Relaxed structures from a DFT study of these cases:
- a 2-atom Ir cluster on monolayer MoTe2
- a single Ir adatom on monolayer MoTe2
- a 3-atom Ir cluster on monolayer MoTe2
- a 4-atom Ir cluster on monolayer MoTe2
- a 5-atom Ir cluster on monolayer MoTe2
- a 6-atom Ir cluster on monolayer MoTe2

They can include metastable forms and reference structures, such as a clean host or a free molecule. Learned potentials proposed many of the starting structures, and made any amorphous part.

A slab (Ir5Mo16Te32, net moment 1 μB), relaxed in r2SCAN+rVV10:
53
Lattice="14.1584 0 0 7.0792 12.2615 0 0 0 22.1" pbc="T T F"
Te 12.321 1.047 1.927
Te 7.067 10.147 1.927
Te 1.796 1.037 2.043
Te 5.339 1.029 2.018
Te 8.835 1.012 2.018
Te 3.561 4.109 2.018
Te 7.051 4.071 2.033
Te 10.598 4.084 2
Te 14.162 4.109 1.962
Te 5.294 7.145 2.018
Te 8.835 7.136 2
Te 12.393 7.155 1.974
Te 15.955 7.17 1.999
Te 10.639 10.21 1.962
Te 14.187 10.232 1.999
Te 17.711 10.226 2.039
Mo 21.076 12.168 3.686
Mo 10.623 0.035 3.81
Mo 8.834 3.049 3.808
Mo 12.404 3.058 3.769
Mo 15.917 3.24 3.79
Mo 7.057 6.126 3.808
Mo 10.624 6.134 3.786
Mo 14.177 6.149 3.763
Mo 17.68 6.146 3.825
Mo 5.342 9.182 3.81
Mo 8.851 9.213 3.769
Mo 12.414 9.203 3.763
Mo 15.926 9.195 3.814
Mo 10.765 12.165 3.79
Mo 14.163 12.238 3.825
Mo 5.287 3.053 3.855
Te 1.708 0.986 5.15
Te 8.857 1.015 5.614
Te 12.423 1.052 5.607
Te 7.096 4.097 5.611
Te 10.613 4.084 5.571
Te 8.844 7.149 5.571
Te 5.308 7.162 5.614
Te 12.405 7.162 5.557
Te 15.911 7.159 5.611
Te 7.123 10.233 5.607
Te 14.155 10.2 5.611
Te 17.71 10.225 5.59
Te 5.372 1.036 5.706
Te 3.583 4.134 5.706
Te 13.993 4.207 5.689
Te 10.639 10.015 5.689
Ir 3.256 0.012 6.817
Ir 1.638 2.814 6.817
Ir 13.946 1.265 7.682
Ir 8.069 11.445 7.682
Ir 2.084 1.203 8.738

A slab (Ir5Mo16Te32, net moment 3 μB), relaxed in PBEsol:
53
Lattice="13.9651 0 0 6.9826 12.0942 0 0 0 21.7983" pbc="T T F"
Te 10.479 9.981 1.837
Te 1.679 1.037 1.907
Te 12.172 1.024 1.922
Te 7.074 4.054 1.863
Te 8.758 7.023 1.922
Te 5.265 7.075 1.864
Te 15.658 7.117 1.932
Te 6.983 10.059 1.904
Te 17.421 10.079 1.938
Te 5.206 0.981 1.992
Te 8.712 1.004 1.97
Te 10.531 4.019 1.961
Te 14.008 4.005 2.043
Te 3.442 4.08 1.973
Te 12.261 7.044 1.996
Te 13.961 10.123 1.972
Mo 5.319 3.153 3.666
Mo 6.982 6.047 3.706
Mo 17.459 6.208 3.693
Mo 8.758 9.044 3.708
Mo 5.231 9.054 3.7
Mo 10.299 11.923 3.651
Mo 17.458 12.074 3.749
Mo 20.872 12.088 3.692
Mo 1.767 2.951 3.821
Mo 8.755 3.043 3.755
Mo 12.237 2.979 3.797
Mo 10.486 6.031 3.76
Mo 14.022 6.053 3.808
Mo 12.197 9.111 3.759
Mo 15.691 9.105 3.778
Mo 14.008 12.078 3.798
Te 4.993 1.064 5.232
Te 3.636 4.222 5.399
Te 5.271 7.092 5.541
Te 8.72 7.051 5.53
Te 6.966 10.036 5.487
Te 1.663 0.732 5.598
Te 12.221 0.962 5.578
Te 8.839 1.079 5.633
Te 7.043 4.037 5.569
Te 10.502 4.04 5.58
Te 12.222 7.066 5.558
Te 15.742 7.1 5.593
Te 10.445 10.029 5.572
Te 17.476 10.071 5.554
Te 13.966 4.032 5.696
Te 13.927 10.062 5.673
Ir 6.725 0.334 6.822
Ir 2.086 2.876 6.79
Ir 4.21 1.573 7.566
Ir 6.387 2.698 7.673
Ir 4.332 4.055 7.809

A slab (Ir5Mo16Te32, net moment 3 μB), relaxed in rev-vdW-DF2:
53
Lattice="14.1524 0 0 7.0762 12.2564 0 0 0 22.0907" pbc="T T F"
Te 7.161 4.106 1.91
Te 5.331 7.17 1.909
Te 10.619 10.118 1.882
Te 7.076 10.193 1.946
Te 1.703 1.046 1.951
Te 5.273 0.999 2.028
Te 8.831 1.019 2.015
Te 12.338 1.038 1.961
Te 3.496 4.138 2.017
Te 10.671 4.074 2.005
Te 8.875 7.116 1.968
Te 12.425 7.139 2.042
Te 15.872 7.212 1.978
Te 17.655 10.213 1.983
Te 14.147 10.258 2.018
Te 14.198 4.06 2.088
Mo 5.389 3.191 3.723
Mo 17.694 6.292 3.748
Mo 5.301 9.175 3.749
Mo 10.441 12.085 3.702
Mo 21.15 12.249 3.739
Mo 12.401 3.02 3.846
Mo 8.873 3.085 3.806
Mo 7.073 6.128 3.755
Mo 10.628 6.11 3.812
Mo 8.876 9.165 3.758
Mo 12.36 9.233 3.811
Mo 15.898 9.227 3.83
Mo 14.19 12.244 3.844
Mo 17.697 12.238 3.795
Mo 1.796 2.991 3.869
Mo 14.211 6.134 3.86
Te 5.063 1.074 5.293
Te 3.684 4.275 5.46
Te 7.059 10.172 5.542
Te 1.682 0.746 5.65
Te 12.385 0.977 5.632
Te 7.137 4.085 5.629
Te 10.644 4.093 5.638
Te 8.836 7.143 5.586
Te 5.343 7.19 5.597
Te 12.388 7.16 5.616
Te 10.584 10.163 5.628
Te 17.709 10.209 5.608
Te 8.955 1.087 5.684
Te 15.949 7.197 5.652
Te 14.113 10.213 5.73
Te 14.162 4.079 5.752
Ir 6.818 0.36 6.897
Ir 2.124 2.905 6.856
Ir 4.257 1.597 7.652
Ir 6.448 2.729 7.763
Ir 4.375 4.096 7.905

A slab (Ir5Mo16Te32, net moment 1 μB), relaxed in PBEsol:
53
Lattice="13.9651 0 0 6.9826 12.0942 0 0 0 21.7983" pbc="T T F"
Te 8.711 0.996 1.949
Te 12.154 1.033 1.857
Te 10.459 4.028 1.935
Te 13.98 4.044 1.911
Te 5.218 7.046 1.949
Te 8.717 7.043 1.935
Te 12.227 7.059 1.916
Te 15.734 7.069 1.927
Te 6.972 10.01 1.857
Te 10.493 10.085 1.911
Te 13.989 10.092 1.927
Te 1.774 1.024 2.032
Te 5.256 1.016 1.958
Te 3.508 4.043 1.958
Te 6.957 4.016 1.963
Te 17.467 10.085 1.968
Mo 20.766 11.989 3.641
Mo 10.48 0.034 3.748
Mo 8.715 3.007 3.747
Mo 12.238 3.009 3.716
Mo 6.962 6.043 3.747
Mo 10.481 6.051 3.731
Mo 13.991 6.064 3.712
Mo 5.27 9.059 3.748
Mo 8.725 9.094 3.716
Mo 12.247 9.084 3.712
Mo 5.221 3.015 3.801
Mo 15.707 3.206 3.767
Mo 17.43 6.061 3.767
Mo 15.703 9.066 3.752
Mo 10.63 12 3.767
Mo 13.964 12.064 3.767
Te 1.659 0.958 5.134
Te 10.468 4.027 5.523
Te 8.721 7.052 5.523
Te 12.238 7.065 5.512
Te 17.463 10.082 5.534
Te 8.737 0.998 5.56
Te 12.239 1.037 5.573
Te 7.011 4.048 5.563
Te 5.233 7.067 5.56
Te 15.695 7.064 5.568
Te 7.017 10.081 5.573
Te 13.965 10.061 5.568
Te 5.331 1.037 5.672
Te 3.564 4.099 5.672
Te 13.787 4.154 5.651
Te 10.491 9.863 5.651
Ir 3.248 0.016 6.791
Ir 1.638 2.805 6.791
Ir 13.756 1.262 7.634
Ir 7.971 11.282 7.634
Ir 2.075 1.198 8.704

A slab (Ir5Mo16Te32, net moment 1 μB), relaxed in rev-vdW-DF2:
53
Lattice="14.1524 0 0 7.0762 12.2564 0 0 0 22.0907" pbc="T T F"
Te 12.318 1.046 1.905
Te 7.065 10.145 1.906
Te 5.332 1.029 2.002
Te 8.829 1.012 1.997
Te 3.557 4.103 2.002
Te 7.048 4.069 2.013
Te 10.595 4.082 1.982
Te 14.161 4.104 1.951
Te 5.29 7.14 1.997
Te 8.832 7.136 1.982
Te 12.388 7.152 1.956
Te 15.948 7.166 1.975
Te 10.634 10.212 1.951
Te 14.18 10.228 1.975
Te 17.703 10.221 2.015
Te 1.793 1.035 2.05
Mo 21.055 12.156 3.69
Mo 10.618 0.034 3.802
Mo 8.83 3.047 3.803
Mo 12.4 3.053 3.768
Mo 15.915 3.244 3.804
Mo 7.054 6.124 3.803
Mo 10.62 6.131 3.782
Mo 14.175 6.149 3.76
Mo 17.669 6.144 3.82
Mo 5.338 9.179 3.802
Mo 8.844 9.213 3.768
Mo 12.413 9.201 3.76
Mo 15.918 9.19 3.806
Mo 10.767 12.16 3.804
Mo 14.155 12.229 3.82
Mo 5.286 3.052 3.853
Te 1.696 0.979 5.173
Te 8.855 1.013 5.623
Te 12.41 1.051 5.628
Te 7.098 4.098 5.624
Te 10.607 4.082 5.583
Te 8.838 7.145 5.583
Te 5.305 7.162 5.623
Te 12.4 7.159 5.569
Te 15.906 7.159 5.624
Te 7.116 10.222 5.628
Te 14.153 10.196 5.624
Te 17.701 10.22 5.598
Te 5.386 1.041 5.727
Te 3.595 4.143 5.727
Te 13.978 4.212 5.702
Te 10.637 10 5.702
Ir 3.268 0.006 6.855
Ir 1.639 2.827 6.855
Ir 13.937 1.27 7.722
Ir 8.069 11.435 7.723
Ir 2.097 1.21 8.78

A slab (Ir6Mo16Te32, net moment 4 μB), relaxed in r2SCAN+rVV10:
54
Lattice="14.1584 0 0 7.0792 12.2615 0 0 0 22.1" pbc="T T F"
Te 5.419 1.041 1.962
Te 1.697 1.108 1.964
Te 8.965 1.056 1.979
Te 3.569 4.12 1.962
Te 14.077 4.171 1.978
Te 8.823 7.036 1.976
Te 5.334 7.132 1.99
Te 15.895 7.134 1.989
Te 10.579 10.118 1.963
Te 7.033 10.218 1.958
Te 14.176 10.175 1.963
Te 17.693 10.253 1.988
Te 12.428 1.031 2.068
Te 7.067 4.05 2.063
Te 10.624 4.09 2.108
Te 12.368 7.188 2.065
Mo 3.538 0.003 3.614
Mo 15.883 3.253 3.74
Mo 8.713 9.063 3.735
Mo 14.342 12.209 3.737
Mo 10.66 0.008 3.841
Mo 5.264 3.09 3.819
Mo 7.067 6.092 3.838
Mo 14.127 6.16 3.844
Mo 17.707 6.158 3.761
Mo 12.428 9.227 3.822
Mo 15.949 9.162 3.76
Mo 19.429 9.194 3.756
Mo 7.081 12.204 3.818
Mo 8.831 3.017 3.861
Mo 12.446 3.076 3.866
Mo 10.591 6.177 3.862
Te 5.378 0.806 5.343
Te 10.392 10.271 5.348
Te 1.922 1.19 5.351
Te 10.62 4.09 5.627
Te 3.433 4.212 5.635
Te 5.281 7.148 5.585
Te 15.937 7.174 5.592
Te 7.019 10.05 5.624
Te 14.326 10.249 5.629
Te 17.71 10.195 5.59
Te 8.897 1.001 5.65
Te 12.461 1.018 5.721
Te 7.051 4.032 5.725
Te 14.156 4.143 5.659
Te 8.806 7.121 5.65
Te 12.356 7.218 5.736
Ir 5.014 2.678 6.891
Ir 12.205 9.669 6.889
Ir 7.57 12.169 6.889
Ir 2.878 1.305 7.646
Ir 12.058 12.206 7.646
Ir 9.833 11.066 7.651

A slab (Ir6Mo16Te32, net moment 2 μB), relaxed in r2SCAN+rVV10:
54
Lattice="14.1584 0 0 7.0792 12.2615 0 0 0 22.1" pbc="T T F"
Te 5.273 1.062 1.939
Te 8.9 1.053 1.937
Te 7.079 10.215 1.949
Te 1.776 1.046 1.997
Te 12.407 1.047 1.984
Te 3.553 4.104 2.024
Te 7.075 4.062 2.031
Te 10.622 4.093 2.005
Te 14.168 4.124 2.026
Te 5.31 7.113 1.98
Te 8.846 7.107 1.978
Te 12.382 7.135 2.036
Te 15.935 7.148 2.038
Te 10.612 10.201 1.98
Te 17.704 10.208 1.969
Te 14.138 10.194 2.08
Mo 7.078 0.162 3.707
Mo 5.326 9.159 3.739
Mo 8.823 9.157 3.746
Mo 10.625 0.003 3.764
Mo 5.29 3.039 3.822
Mo 8.876 3.043 3.798
Mo 12.393 3.086 3.799
Mo 15.939 3.091 3.806
Mo 3.569 6.146 3.824
Mo 7.077 6.126 3.799
Mo 10.588 6.122 3.816
Mo 12.25 9.131 3.83
Mo 16.041 9.158 3.805
Mo 7.085 12.255 3.772
Mo 10.648 12.259 3.767
Mo 14.158 6.153 3.857
Te 14.117 10.321 5.313
Te 7.071 10.197 5.54
Te 1.773 1.029 5.564
Te 5.305 0.973 5.63
Te 8.881 0.982 5.609
Te 12.404 1.031 5.566
Te 3.55 4.089 5.614
Te 7.086 4.075 5.589
Te 10.611 4.068 5.605
Te 14.162 4.065 5.613
Te 5.332 7.164 5.602
Te 8.827 7.153 5.596
Te 17.884 10.289 5.644
Te 12.348 7.074 5.679
Te 15.948 7.118 5.684
Te 10.382 10.297 5.661
Ir 12.387 9.36 6.901
Ir 15.839 9.42 6.869
Ir 13.151 11.713 7.628
Ir 15.618 11.819 7.731
Ir 14.292 9.862 8.793
Ir 11.886 10.21 9.155

A slab (Ir6Mo16Te32, net moment 4 μB), relaxed in r2SCAN+rVV10:
54
Lattice="14.1584 0 0 7.0792 12.2615 0 0 0 22.1" pbc="T T F"
Te 1.741 1.048 1.98
Te 5.328 1.048 1.965
Te 8.847 1.027 2.019
Te 12.383 1.025 2.044
Te 3.551 4.088 1.996
Te 7.081 4.086 2.016
Te 10.613 4.085 2.018
Te 14.145 4.09 1.984
Te 5.314 7.143 1.995
Te 8.836 7.123 1.963
Te 12.39 7.132 2.018
Te 15.941 7.146 1.985
Te 7.043 10.23 1.981
Te 10.628 10.213 2.037
Te 14.177 10.227 2.017
Te 17.687 10.228 1.984
Mo 3.548 0.099 3.747
Mo 8.77 9.138 3.746
Mo 7.052 0.03 3.805
Mo 5.312 3.054 3.8
Mo 8.849 3.066 3.816
Mo 12.394 3.091 3.817
Mo 15.914 3.098 3.775
Mo 3.546 6.128 3.789
Mo 7.09 6.134 3.799
Mo 10.577 6.137 3.804
Mo 14.195 6.11 3.788
Mo 12.45 9.162 3.809
Mo 15.962 9.176 3.789
Mo 19.432 9.191 3.775
Mo 7.106 12.248 3.812
Mo 17.679 12.243 3.817
Te 10.618 10.219 5.423
Te 5.285 1.007 5.634
Te 8.838 1.026 5.61
Te 12.389 1.022 5.594
Te 1.79 1.061 5.585
Te 3.542 4.094 5.586
Te 7.071 4.093 5.601
Te 10.609 4.094 5.611
Te 14.173 4.093 5.607
Te 5.305 7.147 5.586
Te 12.405 7.09 5.581
Te 15.954 7.138 5.598
Te 8.852 7.182 5.634
Te 7.056 10.181 5.581
Te 14.22 10.234 5.586
Te 17.7 10.202 5.608
Ir 10.101 9.114 7.754
Ir 11.309 11.205 7.758
Ir 2.166 0.132 7.908
Ir 12.164 7.932 7.937
Ir 13.364 10.011 7.941
Ir 8.041 10.309 7.904

A slab (Ir6Mo16Te32, net moment 4 μB), relaxed in r2SCAN+rVV10:
54
Lattice="14.1584 0 0 7.0792 12.2615 0 0 0 22.1" pbc="T T F"
Te 1.81 1.04 1.946
Te 7.084 4.004 1.934
Te 10.713 10.262 1.924
Te 5.34 1.011 2.021
Te 8.872 1.005 2.047
Te 12.346 1.061 1.967
Te 3.559 4.056 1.978
Te 10.608 4.102 2.024
Te 14.149 4.098 1.987
Te 8.818 7.142 2.035
Te 5.241 7.165 1.981
Te 12.37 7.151 2.018
Te 15.872 7.166 1.983
Te 14.197 10.211 2.034
Te 7.024 10.266 2.005
Te 17.721 10.192 2.089
Mo 14.155 0.139 3.74
Mo 6.94 5.988 3.727
Mo 17.602 6.11 3.745
Mo 8.927 9.353 3.699
Mo 10.665 0.015 3.843
Mo 1.772 3.054 3.76
Mo 5.353 3.054 3.801
Mo 8.821 3.076 3.819
Mo 12.402 3.071 3.793
Mo 10.657 6.115 3.819
Mo 14.144 6.116 3.804
Mo 5.32 9.14 3.85
Mo 12.389 9.208 3.809
Mo 15.931 9.151 3.844
Mo 14.174 12.248 3.832
Mo 10.628 12.255 3.785
Te 8.652 7.259 5.276
Te 7.211 10.4 5.452
Te 5.31 1.019 5.602
Te 8.859 1.02 5.618
Te 1.795 1.058 5.58
Te 12.418 1.056 5.617
Te 10.63 4.017 5.637
Te 3.52 4.054 5.553
Te 14.174 4.076 5.588
Te 5.21 6.914 5.601
Te 15.915 7.111 5.62
Te 10.663 10.199 5.636
Te 14.17 10.212 5.623
Te 7.123 4.092 5.693
Te 12.443 7.194 5.66
Te 17.687 10.227 5.719
Ir 5.612 9.065 6.808
Ir 10.313 6.309 6.883
Ir 7.646 7.703 7.591
Ir 9.917 8.783 7.644
Ir 8.146 5.358 7.779
Ir 7.889 10.199 7.849

A slab (Ir6Mo16Te32, net moment 4 μB), relaxed in r2SCAN+rVV10:
54
Lattice="14.1584 0 0 7.0792 12.2615 0 0 0 22.1" pbc="T T F"
Te 12.394 0.973 1.915
Te 14.219 4.113 1.941
Te 1.764 1.043 2.02
Te 8.83 1.043 1.98
Te 5.286 1.054 1.992
Te 3.559 4.063 2.046
Te 5.33 7.111 2.026
Te 15.93 7.126 2.018
Te 8.82 7.172 2.018
Te 12.391 7.161 1.983
Te 7.072 10.216 1.967
Te 10.602 10.248 1.98
Te 14.165 10.228 1.957
Te 17.704 10.175 1.964
Te 7.091 4.072 2.072
Te 10.589 4.116 2.084
Mo 12.517 2.999 3.688
Mo 12.388 9.227 3.749
Mo 17.696 12.243 3.729
Mo 3.545 0.012 3.8
Mo 7.042 0.008 3.757
Mo 15.904 3.087 3.822
Mo 3.55 6.111 3.819
Mo 14.128 6.1 3.802
Mo 10.618 6.291 3.795
Mo 5.327 9.185 3.781
Mo 8.833 9.243 3.785
Mo 15.924 9.199 3.776
Mo 21.212 12.24 3.774
Mo 5.321 3.027 3.857
Mo 8.791 2.987 3.861
Mo 7.102 6.125 3.857
Te 10.764 4.102 5.358
Te 12.342 1.006 5.533
Te 8.845 0.794 5.643
Te 1.749 1.01 5.581
Te 5.31 0.986 5.624
Te 3.525 4.074 5.622
Te 14.087 4.083 5.641
Te 5.287 7.166 5.609
Te 15.926 7.153 5.578
Te 7.063 10.24 5.59
Te 10.625 10.225 5.573
Te 14.148 10.226 5.553
Te 17.709 10.205 5.554
Te 7.078 4.081 5.699
Te 8.759 7.279 5.663
Te 12.525 7.3 5.682
Ir 9.124 2.975 6.941
Ir 10.638 6.1 6.865
Ir 12.2 4.047 7.594
Ir 11.252 1.758 7.756
Ir 10.177 4.668 8.837
Ir 9.537 2.42 9.33

A slab (Ir6Mo16Te32), relaxed in r2SCAN+rVV10:
54
Lattice="14.1584 0 0 7.0792 12.2615 0 0 0 22.1" pbc="T T F"
Te 8.851 0.997 1.935
Te 12.385 1.003 1.942
Te 5.339 7.155 1.932
Te 15.883 7.177 1.901
Te 7.084 4.072 1.988
Te 10.633 4.089 1.967
Te 14.159 4.083 1.976
Te 8.86 7.18 1.986
Te 12.391 7.186 1.995
Te 7.068 10.197 1.975
Te 14.147 10.236 1.974
Te 17.706 10.193 1.995
Te 10.615 10.278 2.047
Te 1.779 1.007 2.106
Te 5.29 1.04 2.145
Te 3.521 4.049 2.098
Mo 8.877 3.007 3.745
Mo 17.663 6.255 3.698
Mo 10.616 0.016 3.755
Mo 12.397 3.022 3.751
Mo 15.797 3.062 3.844
Mo 7.089 6.136 3.766
Mo 10.625 6.14 3.775
Mo 14.184 6.149 3.766
Mo 5.33 9.15 3.786
Mo 8.825 9.227 3.797
Mo 12.408 9.235 3.804
Mo 15.895 9.17 3.757
Mo 14.253 12.24 3.807
Mo 21.15 12.21 3.785
Mo 5.412 3.124 3.872
Mo 10.6 12.226 3.918
Te 10.636 4.068 5.535
Te 3.514 4.249 5.451
Te 17.688 10.206 5.528
Te 8.911 1.018 5.597
Te 12.34 1.013 5.583
Te 7.325 4.176 5.62
Te 13.979 4.181 5.649
Te 5.296 7.094 5.582
Te 8.86 7.168 5.564
Te 12.4 7.163 5.561
Te 15.932 7.171 5.582
Te 7.039 10.181 5.604
Te 14.198 10.198 5.601
Te 1.565 0.921 5.691
Te 5.487 0.977 5.701
Te 10.624 10.098 5.684
Ir 15.92 3.133 6.882
Ir 5.363 3.234 6.928
Ir 3.518 0.076 6.981
Ir 4.345 5.522 7.545
Ir 3.715 2.137 8.295
Ir 2.773 4.244 8.849

A slab (Ir6Mo16Te32, net moment 2 μB), relaxed in r2SCAN+rVV10:
54
Lattice="14.1584 0 0 7.0792 12.2615 0 0 0 22.1" pbc="T T F"
Te 7.091 10.055 1.735
Te 1.778 1.033 1.89
Te 5.276 1.025 1.918
Te 12.501 1.069 1.907
Te 7.032 4.061 1.937
Te 10.552 4.126 1.916
Te 5.27 7.128 1.935
Te 8.849 7.093 1.917
Te 10.616 10.203 1.95
Te 17.714 10.25 1.934
Te 3.452 4.081 1.995
Te 14.087 4.125 2.012
Te 12.347 7.17 1.993
Te 15.907 7.229 1.998
Te 14.166 10.218 1.963
Te 8.965 1.007 2.052
Mo 7.193 11.983 3.574
Mo 3.491 0.005 3.712
Mo 7.068 6.124 3.712
Mo 8.806 9.133 3.691
Mo 5.35 9.213 3.695
Mo 14.008 12.203 3.727
Mo 5.267 3.042 3.751
Mo 15.841 3.034 3.799
Mo 8.822 3.24 3.772
Mo 12.24 3.16 3.801
Mo 10.553 6.114 3.778
Mo 14.135 6.196 3.777
Mo 17.659 6.151 3.763
Mo 12.386 9.233 3.77
Mo 15.939 9.293 3.811
Mo 18.11 12.17 3.771
Te 8.976 0.942 5.079
Ir 13.119 1.244 5.114
Te 3.467 4.098 5.543
Te 8.795 7.149 5.546
Te 5.308 7.171 5.498
Te 7.094 10.14 5.524
Te 10.56 10.21 5.503
Te 1.712 0.97 5.552
Te 5.172 1.058 5.611
Te 6.87 4.186 5.625
Te 14.08 4.154 5.576
Te 12.336 7.188 5.551
Te 15.916 7.191 5.569
Te 17.824 10.098 5.705
Te 14.153 10.213 5.68
Te 10.588 4.124 5.759
Ir 11.088 0.282 6.448
Ir 7.333 0.289 6.832
Ir 8.559 2.706 6.806
Te 13.142 1.133 7.841
Ir 11.026 2.478 7.786
Ir 9.291 0.771 8.27

A slab (Ir6Mo16Te32, net moment 2 μB), relaxed in PBEsol:
54
Lattice="13.9651 0 0 6.9826 12.0942 0 0 0 21.7983" pbc="T T F"
Te 10.565 10.122 1.841
Te 1.789 1.019 1.867
Te 5.264 1.001 1.944
Te 12.176 1.051 1.9
Te 3.515 4.004 1.907
Te 7.001 3.952 1.857
Te 13.954 4.038 1.909
Te 5.177 7.076 1.927
Te 15.66 7.068 1.911
Te 8.751 1.005 1.985
Te 10.466 4.062 1.972
Te 8.697 7.043 2.022
Te 12.188 7.045 1.975
Te 6.924 10.113 1.968
Te 13.991 10.069 1.969
Te 17.478 10.056 2.028
Mo 13.967 0.146 3.679
Mo 1.745 3.008 3.689
Mo 5.287 3.02 3.731
Mo 12.242 3.038 3.737
Mo 6.822 5.877 3.689
Mo 13.966 6.019 3.74
Mo 17.368 6.031 3.688
Mo 8.832 9.247 3.665
Mo 10.48 12.081 3.72
Mo 10.521 0.021 3.786
Mo 8.703 3.049 3.777
Mo 10.515 6.016 3.81
Mo 5.227 9.01 3.82
Mo 15.709 9.022 3.785
Mo 12.197 9.095 3.758
Mo 13.974 12.085 3.768
Te 8.517 7.16 5.231
Te 7.122 10.276 5.415
Te 1.776 1.046 5.532
Te 5.232 1.013 5.543
Te 3.471 3.99 5.496
Te 13.995 4.013 5.541
Te 8.729 1.006 5.568
Te 12.259 1.043 5.57
Te 10.499 3.919 5.638
Te 5.133 6.798 5.58
Te 15.702 7.01 5.572
Te 12.303 7.098 5.607
Te 10.511 10.075 5.612
Te 13.971 10.078 5.569
Te 7.022 4.021 5.676
Te 17.421 10.101 5.655
Ir 5.512 8.956 6.785
Ir 10.185 6.209 6.856
Ir 7.494 7.592 7.555
Ir 9.771 8.606 7.626
Ir 8.052 5.272 7.711
Ir 7.799 10.079 7.819

A slab (Ir6Mo16Te32, net moment 2 μB), relaxed in rev-vdW-DF2:
54
Lattice="14.1524 0 0 7.0762 12.2564 0 0 0 22.0907" pbc="T T F"
Te 1.809 1.033 1.913
Te 12.34 1.064 1.946
Te 7.095 4.006 1.904
Te 3.56 4.057 1.947
Te 10.704 10.255 1.887
Te 5.337 1.011 1.988
Te 8.87 1.02 2.036
Te 10.604 4.115 2.021
Te 14.143 4.091 1.953
Te 12.351 7.141 2.019
Te 5.244 7.167 1.97
Te 15.869 7.164 1.951
Te 14.179 10.204 2.015
Te 7.023 10.252 2.009
Te 8.811 7.142 2.055
Te 17.714 10.193 2.076
Mo 14.153 0.146 3.732
Mo 1.771 3.049 3.74
Mo 6.916 5.96 3.737
Mo 17.595 6.108 3.734
Mo 8.949 9.369 3.716
Mo 10.664 0.022 3.841
Mo 5.356 3.057 3.777
Mo 8.819 3.091 3.835
Mo 12.406 3.076 3.787
Mo 14.153 6.101 3.788
Mo 15.919 9.143 3.835
Mo 12.362 9.216 3.809
Mo 10.622 12.244 3.767
Mo 14.163 12.245 3.821
Mo 10.649 6.102 3.858
Mo 5.306 9.131 3.868
Te 8.631 7.256 5.284
Te 7.219 10.411 5.478
Te 5.303 1.026 5.601
Te 8.847 1.019 5.63
Te 1.802 1.061 5.585
Te 12.423 1.059 5.63
Te 3.521 4.043 5.551
Te 14.182 4.069 5.595
Te 5.195 6.893 5.625
Te 15.909 7.104 5.627
Te 14.159 10.212 5.628
Te 10.643 3.985 5.694
Te 7.114 4.082 5.737
Te 12.461 7.186 5.66
Te 10.653 10.205 5.669
Te 17.668 10.227 5.71
Ir 10.311 6.303 6.926
Ir 5.605 9.06 6.851
Ir 7.599 7.699 7.64
Ir 9.891 8.718 7.712
Ir 8.164 5.368 7.803
Ir 7.9 10.204 7.91

A slab (Ir6Mo16Te32), relaxed in PBEsol:
54
Lattice="13.9651 0 0 6.9826 12.0942 0 0 0 21.7983" pbc="T T F"
Te 15.669 7.075 1.833
Te 8.729 0.988 1.863
Te 12.211 0.987 1.864
Te 6.986 4.022 1.92
Te 10.481 4.032 1.92
Te 13.964 4.027 1.912
Te 5.271 7.048 1.871
Te 8.74 7.083 1.936
Te 12.231 7.087 1.946
Te 6.97 10.049 1.904
Te 17.459 10.049 1.94
Te 13.954 10.097 1.911
Te 1.752 0.992 2.044
Te 10.473 10.135 1.972
Te 5.222 1.036 2.087
Te 3.469 3.99 2.054
Mo 17.418 6.181 3.65
Mo 10.469 0.029 3.696
Mo 8.736 2.958 3.697
Mo 12.235 2.963 3.695
Mo 6.994 6.042 3.722
Mo 10.484 6.059 3.73
Mo 14.01 6.06 3.721
Mo 5.26 9.015 3.73
Mo 15.668 9.031 3.706
Mo 8.709 9.116 3.744
Mo 20.845 12.037 3.721
Mo 14.074 12.077 3.749
Mo 15.562 3.014 3.8
Mo 5.356 3.099 3.824
Mo 12.233 9.121 3.755
Mo 10.456 12.047 3.856
Te 3.452 4.186 5.391
Te 12.167 0.992 5.544
Te 10.489 4.002 5.485
Te 5.23 7.001 5.544
Te 8.743 7.08 5.521
Te 12.24 7.071 5.518
Te 17.444 10.07 5.472
Te 1.528 0.892 5.626
Te 5.415 0.974 5.626
Te 8.792 1.004 5.563
Te 7.259 4.138 5.631
Te 13.767 4.126 5.61
Te 15.728 7.072 5.563
Te 6.936 10.041 5.561
Te 10.481 9.968 5.645
Te 14.007 10.064 5.56
Ir 15.685 3.076 6.857
Ir 5.278 3.207 6.885
Ir 3.473 0.095 6.96
Ir 4.235 5.494 7.49
Ir 3.661 2.096 8.312
Ir 2.708 4.198 8.814

A slab (Ir6Mo16Te32), relaxed in rev-vdW-DF2:
54
Lattice="14.1524 0 0 7.0762 12.2564 0 0 0 22.0907" pbc="T T F"
Te 8.851 1.001 1.907
Te 12.375 1.002 1.914
Te 5.338 7.144 1.917
Te 15.879 7.169 1.882
Te 7.065 10.186 1.95
Te 7.082 4.075 1.967
Te 10.624 4.087 1.962
Te 14.15 4.081 1.958
Te 8.856 7.176 1.98
Te 12.391 7.182 1.988
Te 14.14 10.23 1.953
Te 17.695 10.185 1.984
Te 10.612 10.268 2.019
Te 1.773 1.007 2.083
Te 5.296 1.048 2.126
Te 3.518 4.05 2.092
Mo 10.61 0.025 3.75
Mo 8.86 2.999 3.747
Mo 12.397 3.01 3.749
Mo 17.654 6.26 3.704
Mo 15.779 3.055 3.846
Mo 7.085 6.124 3.772
Mo 10.624 6.14 3.78
Mo 14.189 6.141 3.771
Mo 5.332 9.139 3.78
Mo 8.823 9.235 3.796
Mo 12.398 9.24 3.806
Mo 15.878 9.157 3.755
Mo 14.263 12.237 3.796
Mo 21.129 12.201 3.772
Mo 5.422 3.136 3.872
Mo 10.596 12.215 3.903
Te 10.63 4.059 5.546
Te 3.504 4.238 5.455
Te 17.679 10.202 5.531
Te 8.907 1.016 5.618
Te 12.333 1.006 5.6
Te 5.298 7.095 5.602
Te 8.858 7.172 5.579
Te 12.4 7.165 5.578
Te 15.929 7.169 5.61
Te 7.03 10.178 5.619
Te 14.193 10.201 5.616
Te 1.558 0.912 5.688
Te 5.482 0.985 5.683
Te 7.339 4.18 5.673
Te 13.967 4.176 5.666
Te 10.62 10.114 5.696
Ir 15.905 3.117 6.928
Ir 3.519 0.105 7.034
Ir 5.349 3.237 6.962
Ir 4.333 5.54 7.59
Ir 3.711 2.122 8.391
Ir 2.766 4.247 8.891
